Relaxed structures: P4/mmm NbIr(100) on Pm-3m ScPt3(110)

2 cells of NbIr(100) on 1 of ScPt3(110), with [001] along [001]; the film is strained by +3.0% and −1.5% in the plane and −0.8% along its normal. The learned potential PET-MAD placed the film on the substrate, for up to three pairs of terminations. DFT then relaxed up to 6 Å on each side of the interface, with the rest of the substrate held and the rest of the film rigid, and the same atoms of each slab alone.

The interface (10 Ir, 10 Nb, 15 Pt and 5 Sc atoms), relaxed in r2SCAN+rVV10:
40
Lattice="3.9734 0 0 0 5.6193 0 0 0 40.32" pbc="T T F"
Sc 3.972 2.812 6.872
Pt 0.002 5.617 6.969
Pt 1.986 1.426 8.089
Pt 1.986 4.194 8.089
Sc 3.97 0.001 9.609
Pt 0.001 2.813 9.554
Pt 1.986 1.41 10.989
Pt 1.987 4.209 10.99
Pt 0 0 12.377
Sc 0 2.81 12.377
Pt 1.987 1.405 13.782
Pt 1.987 4.215 13.782
Sc 0 0 15.159
Pt 0 2.809 15.169
Pt 1.987 1.4 16.597
Pt 1.987 4.218 16.597
Sc 0.001 2.808 17.89
Pt 0 5.618 18.014
Pt 1.987 1.387 19.422
Pt 1.987 4.23 19.422
Nb 0.001 5.618 20.763
Nb 0.001 2.808 20.956
Ir 1.988 1.391 22.244
Ir 1.987 4.223 22.244
Nb 0.001 2.806 23.712
Nb 0.001 5.616 23.692
Ir 1.988 1.398 25.068
Ir 1.988 4.214 25.068
Nb 0.001 2.806 26.468
Nb 0.001 5.616 26.468
Ir 1.988 1.401 27.883
Ir 1.988 4.211 27.883
Nb 0 2.806 29.31
Nb 0 5.616 29.31
Ir 1.987 1.401 30.72
Ir 1.987 4.211 30.72
Nb 3.969 2.809 32.255
Nb 3.969 5.618 32.255
Ir 1.98 1.402 33.403
Ir 1.98 4.212 33.403

The slab of Pm-3m ScPt3(110) alone (15 Pt and 5 Sc atoms), relaxed in r2SCAN+rVV10:
20
Lattice="3.9734 0 0 0 5.6193 0 0 0 25.6" pbc="T T F"
Sc 3.972 2.812 6.607
Pt 0.002 5.617 6.704
Pt 1.986 1.426 7.824
Pt 1.986 4.194 7.824
Sc 3.97 0.001 9.344
Pt 0.001 2.813 9.289
Pt 1.986 1.41 10.724
Pt 1.987 4.209 10.725
Pt 0 0 12.112
Sc 0 2.81 12.112
Pt 1.987 1.405 13.517
Pt 1.987 4.215 13.517
Sc 0 0 14.9
Pt 0 2.81 14.897
Pt 1.987 1.398 16.28
Pt 1.987 4.223 16.28
Pt 0 0.001 17.679
Sc 0 2.811 17.743
Pt 1.987 1.439 18.99
Pt 1.987 4.183 18.99

The strained slab of P4/mmm NbIr(100) alone (10 Ir and 10 Nb atoms), relaxed in r2SCAN+rVV10:
20
Lattice="3.9734 0 0 0 5.6193 0 0 0 25.6" pbc="T T F"
Nb 0.01 0.072 6.623
Nb 0.002 2.882 6.623
Ir 1.993 1.433 7.821
Ir 1.992 4.242 7.819
Nb 0.005 0.004 9.277
Nb 0.006 2.814 9.277
Ir 1.992 1.398 10.684
Ir 1.992 4.207 10.684
Nb 0.005 2.804 12.076
Nb 0.005 5.614 12.076
Ir 1.992 1.399 13.49
Ir 1.992 4.209 13.49
Nb 0.004 2.804 14.918
Nb 0.004 5.614 14.918
Ir 1.991 1.4 16.328
Ir 1.991 4.209 16.328
Nb 0 2.807 17.862
Nb 0 5.617 17.862
Ir 1.984 1.4 19.011
Ir 1.984 4.21 19.011

The interface (10 Ir, 10 Nb, 15 Pt and 5 Sc atoms), relaxed in r2SCAN+rVV10:
40
Lattice="3.9734 0 0 0 5.6193 0 0 0 40.32" pbc="T T F"
Sc 3.972 2.812 6.918
Pt 0.002 5.617 7.016
Pt 1.986 1.426 8.136
Pt 1.986 4.194 8.135
Pt 0.001 2.813 9.6
Sc 3.97 0.001 9.655
Pt 1.986 1.41 11.036
Pt 1.987 4.209 11.037
Pt 0 0 12.424
Sc 0 2.81 12.424
Pt 1.987 1.405 13.829
Pt 1.987 4.215 13.829
Sc 0 0 15.224
Pt 0 2.81 15.222
Pt 1.986 1.395 16.627
Pt 1.986 4.224 16.627
Sc 3.973 2.809 18.008
Pt 3.972 0 18.084
Pt 1.986 1.403 19.439
Pt 1.986 4.215 19.439
Ir 3.973 0 20.931
Ir 3.971 2.81 20.927
Nb 1.985 1.408 22.154
Nb 1.986 4.209 22.154
Ir 3.972 2.809 23.68
Ir 3.972 5.619 23.672
Nb 1.986 1.404 25.067
Nb 1.984 4.216 25.067
Ir 3.972 0 26.508
Ir 3.972 2.809 26.508
Nb 1.985 1.405 27.923
Nb 1.985 4.214 27.923
Ir 3.969 2.808 29.333
Ir 3.969 5.618 29.333
Nb 1.983 1.403 30.719
Nb 1.983 4.213 30.719
Ir 3.968 2.807 32.256
Ir 3.968 5.617 32.256
Nb 1.983 1.404 33.404
Nb 1.983 4.214 33.404

The strained slab of P4/mmm NbIr(100) alone (10 Ir and 10 Nb atoms), relaxed in r2SCAN+rVV10:
20
Lattice="3.9734 0 0 0 5.6193 0 0 0 25.6" pbc="T T F"
Ir 3.971 0 6.626
Ir 3.971 2.809 6.627
Nb 1.984 1.408 7.768
Nb 1.984 4.217 7.765
Ir 3.971 2.809 9.3
Ir 3.972 5.618 9.3
Nb 1.985 1.403 10.689
Nb 1.985 4.212 10.687
Ir 3.972 2.807 12.111
Ir 3.972 5.617 12.111
Nb 1.985 1.402 13.525
Nb 1.985 4.212 13.525
Ir 3.969 2.806 14.936
Ir 3.969 5.616 14.936
Nb 1.983 1.401 16.322
Nb 1.983 4.21 16.322
Ir 3.968 2.805 17.859
Ir 3.968 5.614 17.859
Nb 1.983 1.402 19.007
Nb 1.983 4.212 19.007

The interface (10 Ir, 10 Nb, 15 Pt and 5 Sc atoms), relaxed in r2SCAN+rVV10:
40
Lattice="3.9734 0 0 0 5.6193 0 0 0 40.32" pbc="T T F"
Pt 1.988 1.384 6.929
Pt 1.989 4.247 6.931
Sc 0.003 0.007 8.172
Pt 0.003 2.816 8.24
Pt 1.988 1.411 9.65
Pt 1.987 4.213 9.652
Pt 0.001 0.003 11.022
Sc 0.002 2.811 11.02
Pt 1.987 1.405 12.405
Pt 1.987 4.215 12.405
Sc 0 0 13.81
Pt 0 2.81 13.81
Pt 1.987 1.399 15.195
Pt 1.987 4.219 15.195
Sc 0 2.808 16.581
Pt 0 5.618 16.601
Pt 1.986 1.401 18.02
Pt 1.986 4.215 18.02
Sc 0 5.618 19.348
Pt 3.972 2.808 19.433
Ir 1.987 1.439 20.835
Ir 1.987 4.177 20.835
Nb 0 2.808 22.092
Nb 3.972 5.617 22.301
Ir 1.986 1.41 23.65
Ir 1.986 4.204 23.65
Nb 3.972 2.806 25.039
Nb 0 5.616 25.091
Ir 1.986 1.402 26.479
Ir 1.986 4.211 26.479
Nb 3.973 2.807 27.894
Nb 3.973 5.616 27.894
Ir 1.984 1.401 29.305
Ir 1.984 4.21 29.305
Nb 3.971 2.805 30.691
Nb 3.971 5.615 30.691
Ir 1.982 1.399 32.227
Ir 1.982 4.209 32.227
Nb 3.971 2.806 33.375
Nb 3.971 5.616 33.375

The slab of Pm-3m ScPt3(110) alone (15 Pt and 5 Sc atoms), relaxed in r2SCAN+rVV10:
20
Lattice="3.9734 0 0 0 5.6193 0 0 0 25.6" pbc="T T F"
Pt 1.988 1.384 6.605
Pt 1.989 4.247 6.606
Sc 0.003 0.007 7.848
Pt 0.003 2.816 7.916
Pt 1.988 1.411 9.325
Pt 1.987 4.213 9.327
Pt 0.001 0.003 10.697
Sc 0.002 2.811 10.695
Pt 1.987 1.405 12.08
Pt 1.987 4.215 12.08
Sc 0 0 13.485
Pt 0 2.81 13.485
Pt 1.987 1.394 14.88
Pt 1.987 4.223 14.879
Sc 0 2.808 16.255
Pt 0 5.618 16.311
Pt 1.987 1.377 17.785
Pt 1.987 4.239 17.785
Pt 0 2.808 18.876
Sc 0 5.617 18.997
